Relaxed structures: Fm-3m SrF2(111) on P-62m CaAgAs(0001)

6 cells of SrF2(111) on 2 of CaAgAs(0001), with [1-21] along [2-1-10]; the film is strained by +1.5% and +1.5% in the plane and −1.3% along its normal. The learned potential PET-MAD placed the film on the substrate, for up to three pairs of terminations. DFT then relaxed up to 6 Å on each side of the interface, with the rest of the substrate held and the rest of the film rigid, and the same atoms of each slab alone.

The interface (36 Ag, 36 As, 36 Ca, 72 F and 36 Sr atoms), relaxed in r2SCAN+rVV10:
216
Lattice="-3.5902 6.2184 0 -10.7706 -6.2184 0 0 0 60.48" pbc="T T F"
As -14.301 -0.1 7.49
Ca -11.475 0.135 7.901
Ca -1.375 2.375 7.91
Ca -5.15 3.79 7.9
As -10.74 -2.059 9.694
As -3.619 2.053 9.694
Ag -9.848 -4.669 9.812
As -7.163 -4.124 9.775
As -3.618 -2.079 9.777
Ag -13.475 -1.53 9.767
Ag -1.806 -0.023 9.82
Ag -6.241 -1.631 9.875
Ag -9.01 0.036 9.968
Ag -6.297 1.601 9.966
As -7.157 -0.042 11.839
Ca -8.676 -2.614 11.875
Ca -11.415 0.011 11.919
Ca -4.171 -0.016 11.877
As -0.014 0.021 11.918
Ca -8.669 2.573 11.916
Ca -1.507 2.605 11.888
Ca -5.076 3.668 11.918
Ag -9.875 -4.667 14.018
As -7.18 -4.146 14.018
As -10.771 -2.073 14.018
As -3.59 -2.073 14.018
Ag -6.284 -1.552 14.018
Ag -8.972 0 14.018
Ag -1.792 0 14.018
Ag -6.284 1.552 14.018
As -3.59 2.073 14.018
Ag -2.694 4.667 14.018
Ca -8.666 -2.573 16.15
Ca -11.389 0 16.15
As -7.18 0 16.15
Ca -4.209 0 16.15
As 0 0 16.15
Ca -8.666 2.573 16.15
Ca -1.486 2.573 16.15
Ca -5.076 3.645 16.15
Ag -9.875 -4.667 18.283
As -7.18 -4.146 18.283
As -10.771 -2.073 18.283
As -3.59 -2.073 18.283
Ag -6.284 -1.552 18.283
Ag -8.972 0 18.283
Ag -1.792 0 18.283
Ag -6.284 1.552 18.283
As -3.59 2.073 18.283
Ag -2.694 4.667 18.283
Ca -8.666 -2.573 20.415
Ca -11.389 0 20.415
As -7.18 0 20.415
Ca -4.209 0 20.415
As 0 0 20.415
Ca -8.666 2.573 20.415
Ca -1.486 2.573 20.415
Ca -5.076 3.645 20.415
Ag -9.875 -4.667 22.547
As -7.18 -4.146 22.547
As -10.771 -2.073 22.547
As -3.59 -2.073 22.547
Ag -6.284 -1.552 22.547
Ag -8.972 0 22.547
Ag -1.792 0 22.547
Ag -6.284 1.552 22.547
As -3.59 2.073 22.547
Ag -2.694 4.667 22.547
Ca -8.666 -2.573 24.679
Ca -11.389 0 24.679
As -7.18 0 24.679
Ca -4.209 0 24.679
As 0 0 24.679
Ca -8.666 2.573 24.679
Ca -1.486 2.573 24.679
Ca -5.076 3.645 24.679
Ag -9.875 -4.667 26.811
As -7.18 -4.146 26.811
As -10.771 -2.073 26.811
As -3.59 -2.073 26.811
Ag -6.284 -1.552 26.811
Ag -8.972 0 26.811
Ag -1.792 0 26.811
Ag -6.284 1.552 26.811
As -3.59 2.073 26.811
Ag -2.694 4.667 26.811
Ca -8.666 -2.542 28.924
As -7.204 0.034 28.941
Ca -4.242 0.01 28.927
Ca -8.677 2.582 28.938
Ca -1.491 2.569 28.944
Ca -11.368 -0.019 28.968
Ca -5.08 3.613 28.972
As -3.58 6.183 28.988
Ag -9.888 -4.632 30.897
Ag -1.831 0.022 30.91
As -7.189 -4.144 31.023
As -3.605 -2.073 31.031
Ag -6.33 -1.501 31.024
Ag -2.668 4.606 30.999
As -10.814 -2.09 31.077
Ag -9.033 -0.023 31.108
Ag -6.255 1.586 31.092
As -3.57 2.094 31.091
Ca -8.701 -2.569 32.956
Ca -4.252 0.02 32.954
Ca -8.679 2.561 33.003
As -7.188 -0.055 33.429
F -7.162 -3.779 34.472
F -3.996 -1.952 34.479
F -10.266 -2.497 34.728
F -3.557 1.39 34.743
F -3.43 5.822 35.09
Sr -2.239 3.752 35.432
Sr -9.442 -4.581 35.746
Sr -2.18 -0.389 35.753
Sr -9.31 -0.336 35.839
Sr -5.921 1.62 35.85
Sr -6.036 -2.09 35.937
F -11.71 -0.354 36.373
F -1.09 1.779 36.417
F -8.416 2.032 36.353
F -4.711 3.69 36.382
F -8.375 -2.54 36.616
F -4.482 -0.288 36.619
F -7.139 -0.189 36.981
F -2.28 3.829 38.014
F -9.492 -4.551 38.169
F -2.187 -0.332 38.173
F -5.845 -2.432 38.327
F -9.551 -0.319 38.261
F -5.823 1.833 38.27
Sr -8.23 1.697 38.947
Sr -8.239 -2.368 39.024
Sr -11.866 -0.344 38.986
Sr -4.704 -0.327 39.027
Sr -1.088 1.768 38.975
Sr -4.643 3.827 38.989
F -10.65 -2.401 39.803
F -7.06 -0.328 39.803
F -10.65 1.745 39.803
F -3.47 1.745 39.803
F -7.06 3.818 39.803
F -3.47 5.89 39.803
F -8.255 -2.401 41.481
F -11.845 -0.328 41.481
F -4.664 -0.328 41.481
F -8.255 1.745 41.481
F -1.074 1.745 41.481
F -4.664 3.817 41.481
Sr -10.648 -2.401 42.288
Sr -7.058 -0.328 42.288
Sr -10.648 1.745 42.288
Sr -3.468 1.745 42.288
Sr -7.058 3.818 42.288
Sr -3.468 5.89 42.288
F -9.453 -4.474 43.094
F -5.863 -2.401 43.094
F -9.453 -0.328 43.094
F -2.273 -0.328 43.094
F -5.863 1.745 43.094
F -2.273 3.818 43.094
F -10.648 -2.401 44.772
F -7.058 -0.328 44.772
F -10.648 1.745 44.772
F -3.468 1.745 44.772
F -7.058 3.817 44.772
F -3.467 5.89 44.772
Sr -9.451 -4.473 45.578
Sr -5.861 -2.401 45.578
Sr -9.451 -0.328 45.578
Sr -2.271 -0.328 45.578
Sr -5.861 1.745 45.578
Sr -2.271 3.818 45.578
F -8.257 -2.401 46.385
F -11.847 -0.328 46.385
F -4.667 -0.328 46.385
F -8.257 1.745 46.385
F -1.076 1.745 46.385
F -4.667 3.818 46.385
F -9.451 -4.474 48.063
F -5.861 -2.401 48.063
F -9.451 -0.328 48.063
F -2.271 -0.328 48.063
F -5.861 1.745 48.063
F -2.271 3.817 48.063
Sr -8.257 -2.404 48.872
Sr -11.847 -0.331 48.872
Sr -4.666 -0.331 48.872
Sr -8.257 1.741 48.872
Sr -1.076 1.741 48.872
Sr -4.666 3.814 48.872
F -10.65 -2.401 49.685
F -7.059 -0.328 49.685
F -10.65 1.744 49.685
F -3.469 1.744 49.685
F -7.059 3.817 49.685
F -3.469 5.89 49.685
F -8.256 -2.398 51.336
F -11.846 -0.326 51.336
F -4.666 -0.326 51.336
F -8.256 1.747 51.336
F -1.076 1.747 51.336
F -4.666 3.82 51.336
Sr -10.652 -2.399 52.145
Sr -7.062 -0.326 52.145
Sr -10.652 1.746 52.145
Sr -3.472 1.746 52.145
Sr -7.062 3.819 52.145
Sr -3.472 5.892 52.145
F -9.454 -4.471 52.926
F -5.864 -2.398 52.926
F -9.454 -0.326 52.926
F -2.274 -0.326 52.926
F -5.864 1.747 52.926
F -2.274 3.82 52.926

The strained slab of Fm-3m SrF2(111) alone (72 F and 36 Sr atoms), relaxed in r2SCAN+rVV10:
108
Lattice="-3.5902 6.2184 0 -10.7706 -6.2184 0 0 0 32" pbc="T T F"
F -10.706 -2.396 7.004
F -7.116 -0.323 7.004
F -10.706 1.75 7.004
F -3.526 1.75 7.004
F -7.116 3.822 7.004
F -3.526 5.895 7.004
Sr -9.51 -4.468 7.786
Sr -5.92 -2.395 7.786
Sr -9.51 -0.322 7.786
Sr -2.329 -0.322 7.786
Sr -5.92 1.75 7.786
Sr -2.329 3.823 7.786
F -8.312 -2.395 8.597
F -11.902 -0.322 8.597
F -4.722 -0.322 8.597
F -8.312 1.75 8.597
F -1.131 1.75 8.597
F -4.722 3.823 8.597
F -9.511 -4.466 10.245
F -5.921 -2.393 10.245
F -9.511 -0.321 10.245
F -2.331 -0.321 10.245
F -5.921 1.752 10.245
F -2.33 3.825 10.245
Sr -8.313 -2.393 11.063
Sr -11.904 -0.32 11.063
Sr -4.723 -0.32 11.063
Sr -8.313 1.753 11.063
Sr -1.133 1.753 11.063
Sr -4.723 3.825 11.063
F -10.707 -2.393 11.873
F -7.117 -0.32 11.873
F -10.707 1.753 11.873
F -3.527 1.753 11.873
F -7.117 3.826 11.873
F -3.527 5.898 11.873
F -8.311 -2.393 13.551
F -11.901 -0.32 13.551
F -4.721 -0.32 13.551
F -8.311 1.753 13.551
F -1.131 1.753 13.551
F -4.721 3.826 13.551
Sr -10.705 -2.393 14.357
Sr -7.115 -0.32 14.357
Sr -10.705 1.753 14.357
Sr -3.524 1.753 14.357
Sr -7.115 3.826 14.357
Sr -3.524 5.898 14.357
F -9.51 -4.465 15.164
F -5.92 -2.393 15.164
F -9.51 -0.32 15.164
F -2.33 -0.32 15.164
F -5.92 1.753 15.164
F -2.33 3.826 15.164
F -10.705 -2.393 16.841
F -7.114 -0.32 16.841
F -10.705 1.753 16.841
F -3.524 1.753 16.841
F -7.115 3.826 16.841
F -3.524 5.898 16.841
Sr -9.508 -4.465 17.648
Sr -5.918 -2.393 17.648
Sr -9.508 -0.32 17.648
Sr -2.328 -0.32 17.648
Sr -5.918 1.753 17.648
Sr -2.328 3.826 17.648
F -8.313 -2.393 18.454
F -11.904 -0.32 18.454
F -4.723 -0.32 18.454
F -8.313 1.753 18.454
F -1.133 1.753 18.454
F -4.723 3.826 18.454
F -9.508 -4.466 20.132
F -5.918 -2.393 20.132
F -9.508 -0.32 20.132
F -2.328 -0.32 20.132
F -5.918 1.753 20.132
F -2.328 3.826 20.132
Sr -8.313 -2.396 20.942
Sr -11.904 -0.323 20.942
Sr -4.723 -0.323 20.942
Sr -8.313 1.749 20.942
Sr -1.133 1.749 20.942
Sr -4.723 3.822 20.942
F -10.706 -2.393 21.755
F -7.116 -0.32 21.755
F -10.706 1.753 21.755
F -3.526 1.753 21.755
F -7.116 3.825 21.755
F -3.526 5.898 21.755
F -8.313 -2.39 23.405
F -11.903 -0.317 23.405
F -4.723 -0.317 23.405
F -8.313 1.755 23.405
F -1.132 1.755 23.405
F -4.723 3.828 23.405
Sr -10.709 -2.391 24.214
Sr -7.119 -0.318 24.214
Sr -10.709 1.755 24.214
Sr -3.529 1.755 24.214
Sr -7.119 3.827 24.214
Sr -3.529 5.9 24.214
F -9.511 -4.463 24.996
F -5.921 -2.39 24.996
F -9.511 -0.318 24.996
F -2.331 -0.318 24.996
F -5.921 1.755 24.996
F -2.331 3.828 24.996
